Relaxed point defects in Sm6Ni16Si7 (Fm-3m)

Each is one defect in a periodic cell, named by the atoms that it adds and removes. Nearby atoms may have rearranged, and its site needn't be the most stable one. Unless it was free, the lattice is the bulk crystal's, which may come from another functional.

One interstitial H atom (HNi32Si14Sm12), relaxed in r2SCAN with the lattice free:
59
Lattice="-5.9029 0 5.9029 5.9029 0 5.9029 0 11.8069 0" pbc="T T T"
Sm -0.005 2.501 0.011
Si -0.005 5.887 0.011
Sm -0.005 9.272 0.011
H -0.005 11.79 0.011
Ni -1.445 4.444 1.452
Ni 1.436 4.444 1.452
Ni -1.445 7.329 1.452
Ni 1.436 7.329 1.452
Ni -2.049 2.025 2.055
Ni 2.039 2.025 2.055
Ni -2.049 9.748 2.055
Ni 2.039 9.748 2.055
Sm -0.005 11.79 2.53
Si -0.005 2.934 2.957
Si -2.956 5.887 2.962
Si 2.947 5.887 2.962
Si -0.005 8.839 2.957
Si -2.956 11.79 2.962
Si 2.947 11.79 2.962
Sm -0.005 5.887 3.417
Ni -3.864 2.025 3.87
Ni 3.854 2.025 3.87
Ni -2.05 3.838 3.868
Ni 2.041 3.838 3.868
Ni -2.05 7.935 3.868
Ni 2.041 7.935 3.868
Ni -3.864 9.748 3.87
Ni 3.854 9.748 3.87
Ni -1.446 1.425 4.472
Ni 1.437 1.425 4.472
Ni -4.467 4.444 4.473
Ni 4.457 4.444 4.473
Ni -4.467 7.329 4.473
Ni 4.457 7.329 4.473
Ni -1.446 10.349 4.472
Ni 1.437 10.349 4.472
Si -2.961 2.934 5.914
Si 2.952 2.934 5.914
Sm -0.005 3.388 5.914
Sm -2.501 5.887 5.914
Sm 2.492 5.887 5.914
Sm -0.005 8.385 5.914
Si -2.961 8.839 5.914
Si 2.952 8.839 5.914
Sm -3.388 11.79 5.914
Si -0.005 11.79 5.914
Sm 3.379 11.79 5.914
Ni -1.446 1.425 7.355
Ni 1.437 1.425 7.355
Ni -1.446 10.349 7.355
Ni 1.437 10.349 7.355
Ni -2.05 3.838 7.959
Ni 2.041 3.838 7.959
Ni -2.05 7.935 7.959
Ni 2.041 7.935 7.959
Sm -0.005 5.887 8.411
Si -0.005 2.934 8.87
Si -0.005 8.839 8.87
Sm -0.005 11.79 9.298
